Relaxed structures from a DFT study of these cases:
- a 2-atom Au cluster on Rh(111)
- a single Au adatom on Rh(111)
- a 3-atom Au cluster on Rh(111)
- a 4-atom Au cluster on Rh(111)
- a 5-atom Au cluster on Rh(111)
- a 6-atom Au cluster on Rh(111)

They can include metastable forms and reference structures, such as a clean host or a free molecule. Learned potentials proposed many of the starting structures, and made any amorphous part.

A slab (Au3Rh64), relaxed in PBEsol with the first 32 atoms held:
67
Lattice="10.692 0 0 5.346 9.2596 0 0 0 25.047" pbc="T T F"
Rh 1.336 0.772 1.996
Rh 4.01 0.772 1.996
Rh 6.682 0.772 1.996
Rh 9.356 0.772 1.996
Rh 2.673 3.087 1.996
Rh 5.346 3.087 1.996
Rh 8.019 3.087 1.996
Rh 10.692 3.087 1.996
Rh 4.01 5.401 1.996
Rh 6.682 5.401 1.996
Rh 9.356 5.401 1.996
Rh 12.028 5.401 1.996
Rh 5.346 7.716 1.996
Rh 8.019 7.716 1.996
Rh 10.692 7.716 1.996
Rh 13.365 7.716 1.996
Rh 2.673 1.543 4.178
Rh 5.346 1.543 4.178
Rh 8.019 1.543 4.178
Rh 10.692 1.543 4.178
Rh 4.01 3.858 4.178
Rh 6.682 3.858 4.178
Rh 9.356 3.858 4.178
Rh 12.028 3.858 4.178
Rh 5.346 6.173 4.178
Rh 8.019 6.173 4.178
Rh 10.692 6.173 4.178
Rh 13.365 6.173 4.178
Rh 6.682 8.488 4.178
Rh 9.356 8.488 4.178
Rh 12.028 8.488 4.178
Rh 14.702 8.488 4.178
Rh 2.672 0 6.326
Rh 5.341 0.003 6.331
Rh 8.02 0 6.318
Rh 1.345 2.313 6.336
Rh 4.015 2.313 6.319
Rh 6.678 2.32 6.331
Rh 9.358 2.318 6.321
Rh 2.68 4.625 6.336
Rh 5.346 4.632 6.326
Rh 8.019 4.633 6.325
Rh 10.696 4.629 6.327
Rh 4.013 6.947 6.321
Rh 6.688 6.943 6.327
Rh 9.354 6.945 6.326
Rh 12.028 6.943 6.321
Rh 5.346 9.257 6.321
Rh 4.029 0.747 8.478
Rh 1.317 0.753 8.487
Rh 6.69 0.769 8.467
Rh 9.356 0.771 8.466
Rh 2.644 3.104 8.466
Rh 5.378 3.084 8.478
Rh 8.027 3.085 8.468
Rh 10.678 3.087 8.479
Rh 4.017 5.43 8.487
Rh 6.689 5.404 8.485
Rh 9.356 5.402 8.471
Rh 12.022 5.414 8.479
Rh 5.346 7.718 8.469
Rh 8.021 7.712 8.486
Rh 10.698 7.712 8.469
Rh 13.367 7.718 8.466
Au 2.635 1.463 10.646
Au 4.061 3.932 10.646
Au 3.59 2.558 12.807

A slab (Au3Rh64), relaxed in PBEsol with the first 32 atoms held:
67
Lattice="10.692 0 0 5.346 9.2596 0 0 0 25.047" pbc="T T F"
Rh 1.336 0.772 1.996
Rh 4.01 0.772 1.996
Rh 6.682 0.772 1.996
Rh 9.356 0.772 1.996
Rh 2.673 3.087 1.996
Rh 5.346 3.087 1.996
Rh 8.019 3.087 1.996
Rh 10.692 3.087 1.996
Rh 4.01 5.401 1.996
Rh 6.682 5.401 1.996
Rh 9.356 5.401 1.996
Rh 12.028 5.401 1.996
Rh 5.346 7.716 1.996
Rh 8.019 7.716 1.996
Rh 10.692 7.716 1.996
Rh 13.365 7.716 1.996
Rh 2.673 1.543 4.178
Rh 5.346 1.543 4.178
Rh 8.019 1.543 4.178
Rh 10.692 1.543 4.178
Rh 4.01 3.858 4.178
Rh 6.682 3.858 4.178
Rh 9.356 3.858 4.178
Rh 12.028 3.858 4.178
Rh 5.346 6.173 4.178
Rh 8.019 6.173 4.178
Rh 10.692 6.173 4.178
Rh 13.365 6.173 4.178
Rh 6.682 8.488 4.178
Rh 9.356 8.488 4.178
Rh 12.028 8.488 4.178
Rh 14.702 8.488 4.178
Rh 2.673 0.003 6.323
Rh 5.35 0.002 6.324
Rh 8.025 0.004 6.32
Rh 10.692 0.003 6.329
Rh 4.012 2.312 6.333
Rh 6.689 2.319 6.319
Rh 9.358 2.316 6.328
Rh 12.028 2.318 6.324
Rh 5.346 4.627 6.321
Rh 8.022 4.628 6.329
Rh 10.694 4.629 6.324
Rh 13.364 4.63 6.323
Rh 6.687 6.948 6.323
Rh 9.357 6.944 6.324
Rh 12.027 6.949 6.334
Rh 14.698 6.946 6.322
Rh 6.673 0.765 8.423
Rh 1.336 0.772 8.471
Rh 3.987 0.771 8.493
Rh 9.379 0.772 8.492
Rh 2.673 3.09 8.472
Rh 5.342 3.099 8.476
Rh 8.03 3.11 8.49
Rh 10.7 3.091 8.483
Rh 4.01 5.402 8.466
Rh 6.68 5.402 8.468
Rh 9.356 5.404 8.471
Rh 12.031 5.401 8.473
Rh 5.345 7.715 8.468
Rh 8.01 7.712 8.474
Rh 10.68 7.699 8.495
Rh 13.374 7.707 8.479
Au 7.959 1.506 10.64
Au 5.416 0.039 10.655
Au 6.657 0.846 12.795

A slab (Au3Rh64, net moment 1.3 μB), relaxed in r2SCAN+rVV10 with the first 32 atoms held:
67
Lattice="10.7147 0 0 5.3573 9.2792 0 0 0 25.1" pbc="T T F"
Rh 1.339 0.774 2
Rh 4.019 0.774 2
Rh 6.696 0.774 2
Rh 9.376 0.774 2
Rh 2.679 3.093 2
Rh 5.357 3.093 2
Rh 8.036 3.093 2
Rh 10.715 3.093 2
Rh 4.019 5.412 2
Rh 6.696 5.412 2
Rh 9.376 5.412 2
Rh 12.054 5.412 2
Rh 5.357 7.732 2
Rh 8.036 7.732 2
Rh 10.715 7.732 2
Rh 13.393 7.732 2
Rh 2.679 1.546 4.187
Rh 5.357 1.546 4.187
Rh 8.036 1.546 4.187
Rh 10.715 1.546 4.187
Rh 4.019 3.866 4.187
Rh 6.696 3.866 4.187
Rh 9.376 3.866 4.187
Rh 12.054 3.866 4.187
Rh 5.357 6.186 4.187
Rh 8.036 6.186 4.187
Rh 10.715 6.186 4.187
Rh 13.393 6.186 4.187
Rh 6.696 8.506 4.187
Rh 9.376 8.506 4.187
Rh 12.054 8.506 4.187
Rh 14.733 8.506 4.187
Rh 0.005 -0.001 6.345
Rh 8.034 0.003 6.337
Rh 4.021 2.317 6.335
Rh 9.375 2.321 6.341
Rh 2.681 4.636 6.345
Rh 5.36 4.64 6.343
Rh 8.031 4.642 6.346
Rh 10.713 4.639 6.341
Rh 4.022 6.957 6.347
Rh 6.697 6.957 6.343
Rh 12.05 6.959 6.337
Rh 8.04 9.278 6.335
Rh 5.345 0.007 6.352
Rh 1.352 2.312 6.372
Rh 6.688 2.327 6.351
Rh 9.364 6.963 6.351
Rh 1.302 0.785 8.498
Rh 4.04 0.76 8.51
Rh 6.703 0.771 8.496
Rh 9.359 0.776 8.499
Rh 2.65 3.119 8.499
Rh 5.393 3.085 8.501
Rh 8.04 3.093 8.5
Rh 10.694 3.105 8.505
Rh 4.013 5.448 8.508
Rh 6.694 5.414 8.525
Rh 9.377 5.409 8.5
Rh 12.043 5.426 8.499
Rh 5.324 7.719 8.508
Rh 8.06 7.705 8.501
Rh 10.72 7.728 8.496
Rh 13.383 7.738 8.494
Au 4.068 3.864 10.681
Au 6.723 8.465 10.681
Au 2.714 1.527 10.751

A slab (Au3Rh64), relaxed in RPBE with the first 32 atoms held:
67
Lattice="10.9002 0 0 5.4501 9.4399 0 0 0 25.5347" pbc="T T F"
Rh 1.362 0.787 2.035
Rh 4.088 0.787 2.035
Rh 6.812 0.787 2.035
Rh 9.538 0.787 2.035
Rh 2.725 3.147 2.035
Rh 5.45 3.147 2.035
Rh 8.175 3.147 2.035
Rh 10.9 3.147 2.035
Rh 4.088 5.506 2.035
Rh 6.812 5.506 2.035
Rh 9.538 5.506 2.035
Rh 12.262 5.506 2.035
Rh 5.45 7.866 2.035
Rh 8.175 7.866 2.035
Rh 10.9 7.866 2.035
Rh 13.625 7.866 2.035
Rh 2.725 1.573 4.259
Rh 5.45 1.573 4.259
Rh 8.175 1.573 4.259
Rh 10.9 1.573 4.259
Rh 4.088 3.933 4.259
Rh 6.812 3.933 4.259
Rh 9.538 3.933 4.259
Rh 12.262 3.933 4.259
Rh 5.45 6.293 4.259
Rh 8.175 6.293 4.259
Rh 10.9 6.293 4.259
Rh 13.625 6.293 4.259
Rh 6.812 8.653 4.259
Rh 9.538 8.653 4.259
Rh 12.262 8.653 4.259
Rh 14.988 8.653 4.259
Rh 0.007 0 6.449
Rh 8.174 0.003 6.434
Rh 4.09 2.357 6.441
Rh 9.538 2.361 6.437
Rh 2.729 4.714 6.449
Rh 5.451 4.72 6.444
Rh 8.169 4.723 6.442
Rh 10.899 4.719 6.437
Rh 4.093 7.076 6.45
Rh 6.813 7.079 6.443
Rh 12.259 7.079 6.434
Rh 8.178 9.439 6.441
Rh 5.436 0.008 6.452
Rh 1.379 2.351 6.478
Rh 6.801 2.368 6.451
Rh 9.525 7.085 6.451
Rh 1.325 0.797 8.648
Rh 4.11 0.773 8.648
Rh 6.82 0.783 8.624
Rh 9.519 0.79 8.626
Rh 5.488 3.14 8.641
Rh 8.181 3.147 8.628
Rh 2.697 3.174 8.648
Rh 10.877 3.16 8.631
Rh 4.083 5.542 8.646
Rh 9.54 5.501 8.628
Rh 12.25 5.521 8.626
Rh 8.199 7.837 8.641
Rh 5.417 7.852 8.646
Rh 10.906 7.861 8.624
Rh 13.614 7.873 8.622
Rh 6.813 5.506 8.65
Au 4.149 3.94 10.885
Au 6.837 8.599 10.885
Au 2.765 1.551 10.955

A slab (Au3Rh64, net moment 0.9 μB), relaxed in r2SCAN+rVV10 with the first 32 atoms held:
67
Lattice="10.7147 0 0 5.3573 9.2792 0 0 0 25.1" pbc="T T F"
Rh 1.339 0.774 2
Rh 4.019 0.774 2
Rh 6.696 0.774 2
Rh 9.376 0.774 2
Rh 2.679 3.093 2
Rh 5.357 3.093 2
Rh 8.036 3.093 2
Rh 10.715 3.093 2
Rh 4.019 5.412 2
Rh 6.696 5.412 2
Rh 9.376 5.412 2
Rh 12.054 5.412 2
Rh 5.357 7.732 2
Rh 8.036 7.732 2
Rh 10.715 7.732 2
Rh 13.393 7.732 2
Rh 2.679 1.546 4.187
Rh 5.357 1.546 4.187
Rh 8.036 1.546 4.187
Rh 10.715 1.546 4.187
Rh 4.019 3.866 4.187
Rh 6.696 3.866 4.187
Rh 9.376 3.866 4.187
Rh 12.054 3.866 4.187
Rh 5.357 6.186 4.187
Rh 8.036 6.186 4.187
Rh 10.715 6.186 4.187
Rh 13.393 6.186 4.187
Rh 6.696 8.506 4.187
Rh 9.376 8.506 4.187
Rh 12.054 8.506 4.187
Rh 14.733 8.506 4.187
Rh 2.677 -0.001 6.341
Rh 5.351 0.002 6.349
Rh 8.035 0 6.337
Rh 4.023 2.316 6.33
Rh 6.692 2.323 6.348
Rh 9.376 2.323 6.34
Rh 5.357 4.641 6.341
Rh 8.035 4.642 6.345
Rh 10.717 4.638 6.348
Rh 4.02 6.963 6.335
Rh 6.701 6.956 6.347
Rh 9.373 6.958 6.345
Rh 12.052 6.956 6.34
Rh 5.355 9.275 6.335
Rh 1.347 2.317 6.351
Rh 2.684 4.633 6.351
Rh 4.034 0.749 8.5
Rh 1.318 0.753 8.508
Rh 6.701 0.77 8.496
Rh 9.376 0.772 8.494
Rh 2.65 3.11 8.486
Rh 5.386 3.091 8.499
Rh 8.042 3.091 8.499
Rh 10.703 3.091 8.511
Rh 4.025 5.441 8.508
Rh 6.7 5.414 8.516
Rh 9.375 5.413 8.502
Rh 12.049 5.424 8.51
Rh 5.354 7.734 8.497
Rh 8.036 7.729 8.516
Rh 10.72 7.728 8.499
Rh 13.394 7.732 8.494
Au 2.626 1.455 10.676
Au 4.07 3.957 10.676
Au 3.648 2.533 12.824

A slab (Au3Rh64), relaxed in RPBE with the first 32 atoms held:
67
Lattice="10.9002 0 0 5.4501 9.4399 0 0 0 25.5347" pbc="T T F"
Rh 1.362 0.787 2.035
Rh 4.088 0.787 2.035
Rh 6.812 0.787 2.035
Rh 9.538 0.787 2.035
Rh 2.725 3.147 2.035
Rh 5.45 3.147 2.035
Rh 8.175 3.147 2.035
Rh 10.9 3.147 2.035
Rh 4.088 5.506 2.035
Rh 6.812 5.506 2.035
Rh 9.538 5.506 2.035
Rh 12.262 5.506 2.035
Rh 5.45 7.866 2.035
Rh 8.175 7.866 2.035
Rh 10.9 7.866 2.035
Rh 13.625 7.866 2.035
Rh 2.725 1.573 4.259
Rh 5.45 1.573 4.259
Rh 8.175 1.573 4.259
Rh 10.9 1.573 4.259
Rh 4.088 3.933 4.259
Rh 6.812 3.933 4.259
Rh 9.538 3.933 4.259
Rh 12.262 3.933 4.259
Rh 5.45 6.293 4.259
Rh 8.175 6.293 4.259
Rh 10.9 6.293 4.259
Rh 13.625 6.293 4.259
Rh 6.812 8.653 4.259
Rh 9.538 8.653 4.259
Rh 12.262 8.653 4.259
Rh 14.988 8.653 4.259
Rh 2.723 0 6.444
Rh 5.443 0.003 6.45
Rh 8.175 0 6.435
Rh 4.092 2.357 6.437
Rh 6.806 2.365 6.449
Rh 9.539 2.362 6.437
Rh 5.449 4.721 6.444
Rh 8.174 4.722 6.442
Rh 10.903 4.718 6.444
Rh 4.089 7.081 6.439
Rh 6.816 7.078 6.443
Rh 9.535 7.08 6.442
Rh 12.261 7.077 6.437
Rh 5.45 9.437 6.44
Rh 1.373 2.357 6.457
Rh 2.732 4.712 6.457
Rh 4.103 0.761 8.64
Rh 6.818 0.783 8.626
Rh 9.538 0.786 8.625
Rh 5.479 3.146 8.64
Rh 8.182 3.145 8.628
Rh 10.885 3.147 8.638
Rh 2.696 3.163 8.635
Rh 6.819 5.509 8.643
Rh 9.537 5.507 8.631
Rh 12.255 5.519 8.637
Rh 5.449 7.867 8.629
Rh 8.176 7.86 8.643
Rh 10.905 7.862 8.628
Rh 13.626 7.867 8.625
Rh 1.343 0.768 8.652
Rh 4.094 5.532 8.652
Au 2.678 1.479 10.884
Au 4.146 4.02 10.884
Au 3.614 2.633 13.115

A slab (Au4Rh64), relaxed in PBEsol with the first 32 atoms held:
68
Lattice="10.692 0 0 5.346 9.2596 0 0 0 25.047" pbc="T T F"
Rh 1.336 0.772 1.996
Rh 4.01 0.772 1.996
Rh 6.682 0.772 1.996
Rh 9.356 0.772 1.996
Rh 2.673 3.087 1.996
Rh 5.346 3.087 1.996
Rh 8.019 3.087 1.996
Rh 10.692 3.087 1.996
Rh 4.01 5.401 1.996
Rh 6.682 5.401 1.996
Rh 9.356 5.401 1.996
Rh 12.028 5.401 1.996
Rh 5.346 7.716 1.996
Rh 8.019 7.716 1.996
Rh 10.692 7.716 1.996
Rh 13.365 7.716 1.996
Rh 2.673 1.543 4.178
Rh 5.346 1.543 4.178
Rh 8.019 1.543 4.178
Rh 10.692 1.543 4.178
Rh 4.01 3.858 4.178
Rh 6.682 3.858 4.178
Rh 9.356 3.858 4.178
Rh 12.028 3.858 4.178
Rh 5.346 6.173 4.178
Rh 8.019 6.173 4.178
Rh 10.692 6.173 4.178
Rh 13.365 6.173 4.178
Rh 6.682 8.488 4.178
Rh 9.356 8.488 4.178
Rh 12.028 8.488 4.178
Rh 14.702 8.488 4.178
Rh 0.009 0.001 6.341
Rh 5.339 0.001 6.341
Rh 8.02 0.007 6.323
Rh 1.338 2.312 6.33
Rh 4.01 2.312 6.33
Rh 6.686 2.315 6.33
Rh 9.354 2.315 6.33
Rh 2.674 4.629 6.318
Rh 5.354 4.629 6.325
Rh 8.02 4.631 6.33
Rh 10.686 4.629 6.326
Rh 4.012 6.948 6.319
Rh 6.686 6.946 6.339
Rh 9.353 6.946 6.339
Rh 12.028 6.948 6.319
Rh 8.02 9.252 6.338
Rh 1.291 0.8 8.479
Rh 4.057 0.8 8.479
Rh 6.7 0.773 8.484
Rh 9.34 0.773 8.484
Rh 2.674 3.132 8.477
Rh 5.349 3.094 8.477
Rh 8.02 3.083 8.487
Rh 10.691 3.094 8.478
Rh 4.006 5.406 8.46
Rh 6.656 5.367 8.487
Rh 9.384 5.368 8.487
Rh 12.034 5.406 8.461
Rh 5.302 7.703 8.489
Rh 8.02 7.706 8.452
Rh 10.738 7.703 8.488
Rh 13.366 7.717 8.462
Au 2.676 1.616 10.659
Au 8.019 6.097 10.667
Au 6.602 8.481 10.7
Au 9.438 8.479 10.7

A slab (Au4Rh64), relaxed in PBEsol with the first 32 atoms held:
68
Lattice="10.692 0 0 5.346 9.2596 0 0 0 25.047" pbc="T T F"
Rh 1.336 0.772 1.996
Rh 4.01 0.772 1.996
Rh 6.682 0.772 1.996
Rh 9.356 0.772 1.996
Rh 2.673 3.087 1.996
Rh 5.346 3.087 1.996
Rh 8.019 3.087 1.996
Rh 10.692 3.087 1.996
Rh 4.01 5.401 1.996
Rh 6.682 5.401 1.996
Rh 9.356 5.401 1.996
Rh 12.028 5.401 1.996
Rh 5.346 7.716 1.996
Rh 8.019 7.716 1.996
Rh 10.692 7.716 1.996
Rh 13.365 7.716 1.996
Rh 2.673 1.543 4.178
Rh 5.346 1.543 4.178
Rh 8.019 1.543 4.178
Rh 10.692 1.543 4.178
Rh 4.01 3.858 4.178
Rh 6.682 3.858 4.178
Rh 9.356 3.858 4.178
Rh 12.028 3.858 4.178
Rh 5.346 6.173 4.178
Rh 8.019 6.173 4.178
Rh 10.692 6.173 4.178
Rh 13.365 6.173 4.178
Rh 6.682 8.488 4.178
Rh 9.356 8.488 4.178
Rh 12.028 8.488 4.178
Rh 14.702 8.488 4.178
Rh 2.673 0 6.323
Rh 5.339 0.002 6.338
Rh 8.019 0.004 6.323
Rh 1.339 2.312 6.329
Rh 4.009 2.308 6.341
Rh 6.678 2.315 6.33
Rh 9.355 2.316 6.323
Rh 2.679 4.632 6.323
Rh 5.349 4.628 6.324
Rh 8.013 4.635 6.336
Rh 10.688 4.629 6.32
Rh 4.013 6.944 6.324
Rh 12.031 6.946 6.318
Rh 6.693 6.95 6.338
Rh 9.351 6.953 6.337
Rh 5.356 9.253 6.351
Rh 1.3 0.797 8.476
Rh 4.052 0.798 8.471
Rh 6.696 0.773 8.482
Rh 9.337 0.785 8.476
Rh 2.666 3.125 8.484
Rh 5.352 3.098 8.494
Rh 8.025 3.081 8.471
Rh 10.683 3.097 8.475
Rh 3.979 5.386 8.474
Rh 6.706 5.367 8.48
Rh 9.367 5.388 8.476
Rh 12.025 5.402 8.463
Rh 5.31 7.734 8.483
Rh 8.027 7.684 8.476
Rh 10.735 7.695 8.481
Rh 13.358 7.718 8.467
Au 5.347 6.122 10.639
Au 2.645 1.594 10.663
Au 9.441 8.468 10.66
Au 6.669 8.455 10.751

A slab (Au4Rh64), relaxed in PBEsol with the first 32 atoms held:
68
Lattice="10.692 0 0 5.346 9.2596 0 0 0 25.047" pbc="T T F"
Rh 1.336 0.772 1.996
Rh 4.01 0.772 1.996
Rh 6.682 0.772 1.996
Rh 9.356 0.772 1.996
Rh 2.673 3.087 1.996
Rh 5.346 3.087 1.996
Rh 8.019 3.087 1.996
Rh 10.692 3.087 1.996
Rh 4.01 5.401 1.996
Rh 6.682 5.401 1.996
Rh 9.356 5.401 1.996
Rh 12.028 5.401 1.996
Rh 5.346 7.716 1.996
Rh 8.019 7.716 1.996
Rh 10.692 7.716 1.996
Rh 13.365 7.716 1.996
Rh 2.673 1.543 4.178
Rh 5.346 1.543 4.178
Rh 8.019 1.543 4.178
Rh 10.692 1.543 4.178
Rh 4.01 3.858 4.178
Rh 6.682 3.858 4.178
Rh 9.356 3.858 4.178
Rh 12.028 3.858 4.178
Rh 5.346 6.173 4.178
Rh 8.019 6.173 4.178
Rh 10.692 6.173 4.178
Rh 13.365 6.173 4.178
Rh 6.682 8.488 4.178
Rh 9.356 8.488 4.178
Rh 12.028 8.488 4.178
Rh 14.702 8.488 4.178
Rh 0.006 0 6.336
Rh 2.675 0.001 6.319
Rh 5.343 0 6.336
Rh 8.021 0.006 6.324
Rh 1.341 2.312 6.336
Rh 4.008 2.312 6.336
Rh 6.683 2.315 6.328
Rh 9.358 2.315 6.328
Rh 2.674 4.633 6.321
Rh 5.352 4.628 6.324
Rh 8.021 4.632 6.328
Rh 10.689 4.628 6.324
Rh 4.008 6.944 6.322
Rh 6.686 6.95 6.336
Rh 9.355 6.95 6.336
Rh 12.032 6.944 6.321
Rh 1.3 0.794 8.467
Rh 4.049 0.794 8.467
Rh 6.697 0.774 8.482
Rh 9.344 0.774 8.482
Rh 2.675 3.123 8.487
Rh 5.355 3.098 8.482
Rh 8.021 3.087 8.473
Rh 10.685 3.098 8.482
Rh 4.01 5.403 8.466
Rh 6.679 5.39 8.482
Rh 9.362 5.39 8.482
Rh 12.032 5.403 8.467
Rh 5.317 7.699 8.487
Rh 8.021 7.673 8.467
Rh 10.724 7.699 8.487
Rh 13.367 7.715 8.466
Au 2.674 1.673 10.663
Au 6.573 8.424 10.664
Au 9.469 8.425 10.663
Au 2.675 0.001 12.748

A slab (Au4Rh64), relaxed in PBEsol with the first 32 atoms held:
68
Lattice="10.692 0 0 5.346 9.2596 0 0 0 25.047" pbc="T T F"
Rh 1.336 0.772 1.996
Rh 4.01 0.772 1.996
Rh 6.682 0.772 1.996
Rh 9.356 0.772 1.996
Rh 2.673 3.087 1.996
Rh 5.346 3.087 1.996
Rh 8.019 3.087 1.996
Rh 10.692 3.087 1.996
Rh 4.01 5.401 1.996
Rh 6.682 5.401 1.996
Rh 9.356 5.401 1.996
Rh 12.028 5.401 1.996
Rh 5.346 7.716 1.996
Rh 8.019 7.716 1.996
Rh 10.692 7.716 1.996
Rh 13.365 7.716 1.996
Rh 2.673 1.543 4.178
Rh 5.346 1.543 4.178
Rh 8.019 1.543 4.178
Rh 10.692 1.543 4.178
Rh 4.01 3.858 4.178
Rh 6.682 3.858 4.178
Rh 9.356 3.858 4.178
Rh 12.028 3.858 4.178
Rh 5.346 6.173 4.178
Rh 8.019 6.173 4.178
Rh 10.692 6.173 4.178
Rh 13.365 6.173 4.178
Rh 6.682 8.488 4.178
Rh 9.356 8.488 4.178
Rh 12.028 8.488 4.178
Rh 14.702 8.488 4.178
Rh 0.003 0.002 6.337
Rh 2.672 0.001 6.337
Rh 5.346 0.004 6.324
Rh 8.021 0.004 6.324
Rh 1.337 2.313 6.337
Rh 4.01 2.315 6.33
Rh 6.684 2.321 6.329
Rh 9.357 2.315 6.33
Rh 2.677 4.627 6.324
Rh 5.352 4.628 6.329
Rh 8.015 4.627 6.329
Rh 10.69 4.628 6.324
Rh 4.014 6.944 6.324
Rh 6.683 6.946 6.33
Rh 9.353 6.944 6.324
Rh 12.029 6.945 6.319
Rh 1.337 0.772 8.444
Rh 4.05 0.769 8.488
Rh 6.684 0.768 8.467
Rh 9.316 0.769 8.487
Rh 2.691 3.123 8.487
Rh 5.351 3.09 8.489
Rh 8.015 3.089 8.489
Rh 10.676 3.123 8.487
Rh 4.007 5.404 8.467
Rh 6.683 5.397 8.489
Rh 9.36 5.404 8.468
Rh 12.029 5.405 8.464
Rh 5.324 7.684 8.487
Rh 8.042 7.684 8.487
Rh 10.696 7.715 8.464
Rh 13.363 7.715 8.464
Au 2.772 1.6 10.668
Au 10.594 1.6 10.668
Au 6.683 8.375 10.668
Au 1.337 0.772 12.779

A slab (Au4Rh64, net moment 1.4 μB), relaxed in r2SCAN+rVV10 with the first 32 atoms held:
68
Lattice="10.7147 0 0 5.3573 9.2792 0 0 0 25.1" pbc="T T F"
Rh 1.339 0.774 2
Rh 4.019 0.774 2
Rh 6.696 0.774 2
Rh 9.376 0.774 2
Rh 2.679 3.093 2
Rh 5.357 3.093 2
Rh 8.036 3.093 2
Rh 10.715 3.093 2
Rh 4.019 5.412 2
Rh 6.696 5.412 2
Rh 9.376 5.412 2
Rh 12.054 5.412 2
Rh 5.357 7.732 2
Rh 8.036 7.732 2
Rh 10.715 7.732 2
Rh 13.393 7.732 2
Rh 2.679 1.546 4.187
Rh 5.357 1.546 4.187
Rh 8.036 1.546 4.187
Rh 10.715 1.546 4.187
Rh 4.019 3.866 4.187
Rh 6.696 3.866 4.187
Rh 9.376 3.866 4.187
Rh 12.054 3.866 4.187
Rh 5.357 6.186 4.187
Rh 8.036 6.186 4.187
Rh 10.715 6.186 4.187
Rh 13.393 6.186 4.187
Rh 6.696 8.506 4.187
Rh 9.376 8.506 4.187
Rh 12.054 8.506 4.187
Rh 14.733 8.506 4.187
Rh 8.036 0.007 6.343
Rh 1.339 2.316 6.346
Rh 4.018 2.316 6.346
Rh 2.679 4.639 6.335
Rh 5.364 4.639 6.344
Rh 8.036 4.639 6.346
Rh 10.708 4.639 6.344
Rh 4.019 6.962 6.336
Rh 12.053 6.962 6.336
Rh 0.008 0.002 6.359
Rh 5.349 0.002 6.359
Rh 6.699 2.32 6.351
Rh 9.373 2.32 6.351
Rh 6.701 6.962 6.353
Rh 9.371 6.962 6.353
Rh 8.036 9.271 6.351
Rh 1.294 0.801 8.502
Rh 4.063 0.801 8.502
Rh 6.711 0.774 8.516
Rh 9.361 0.774 8.516
Rh 2.679 3.139 8.499
Rh 5.357 3.1 8.509
Rh 8.036 3.091 8.519
Rh 10.714 3.1 8.509
Rh 4.014 5.417 8.49
Rh 6.669 5.38 8.51
Rh 9.403 5.38 8.511
Rh 12.057 5.417 8.489
Rh 5.313 7.719 8.511
Rh 8.036 7.722 8.474
Rh 10.759 7.719 8.511
Rh 13.393 7.733 8.493
Au 2.679 1.633 10.697
Au 8.035 6.095 10.706
Au 6.606 8.498 10.737
Au 9.466 8.497 10.737

A slab (Au4Rh64), relaxed in RPBE with the first 32 atoms held:
68
Lattice="10.9002 0 0 5.4501 9.4399 0 0 0 25.5347" pbc="T T F"
Rh 1.362 0.787 2.035
Rh 4.088 0.787 2.035
Rh 6.812 0.787 2.035
Rh 9.538 0.787 2.035
Rh 2.725 3.147 2.035
Rh 5.45 3.147 2.035
Rh 8.175 3.147 2.035
Rh 10.9 3.147 2.035
Rh 4.088 5.506 2.035
Rh 6.812 5.506 2.035
Rh 9.538 5.506 2.035
Rh 12.262 5.506 2.035
Rh 5.45 7.866 2.035
Rh 8.175 7.866 2.035
Rh 10.9 7.866 2.035
Rh 13.625 7.866 2.035
Rh 2.725 1.573 4.259
Rh 5.45 1.573 4.259
Rh 8.175 1.573 4.259
Rh 10.9 1.573 4.259
Rh 4.088 3.933 4.259
Rh 6.812 3.933 4.259
Rh 9.538 3.933 4.259
Rh 12.262 3.933 4.259
Rh 5.45 6.293 4.259
Rh 8.175 6.293 4.259
Rh 10.9 6.293 4.259
Rh 13.625 6.293 4.259
Rh 6.812 8.653 4.259
Rh 9.538 8.653 4.259
Rh 12.262 8.653 4.259
Rh 14.988 8.653 4.259
Rh 8.175 0.006 6.438
Rh 1.363 2.355 6.449
Rh 4.087 2.355 6.449
Rh 6.814 2.36 6.446
Rh 9.536 2.36 6.446
Rh 2.725 4.718 6.436
Rh 5.459 4.72 6.443
Rh 8.175 4.721 6.446
Rh 10.892 4.72 6.443
Rh 4.09 7.083 6.436
Rh 12.26 7.083 6.436
Rh 0.011 0.002 6.461
Rh 5.439 0.002 6.461
Rh 6.819 7.083 6.459
Rh 9.532 7.083 6.459
Rh 8.175 9.429 6.461
Rh 1.316 0.816 8.649
Rh 4.134 0.816 8.649
Rh 6.83 0.789 8.641
Rh 9.52 0.789 8.641
Rh 8.175 3.141 8.644
Rh 2.725 3.193 8.635
Rh 5.453 3.154 8.635
Rh 10.898 3.154 8.634
Rh 4.084 5.511 8.618
Rh 6.785 5.47 8.647
Rh 9.565 5.47 8.648
Rh 12.266 5.511 8.618
Rh 5.404 7.854 8.648
Rh 8.175 7.852 8.627
Rh 10.947 7.854 8.648
Rh 13.625 7.867 8.62
Au 2.726 1.678 10.899
Au 8.174 6.176 10.908
Au 6.711 8.642 10.937
Au 9.639 8.642 10.937
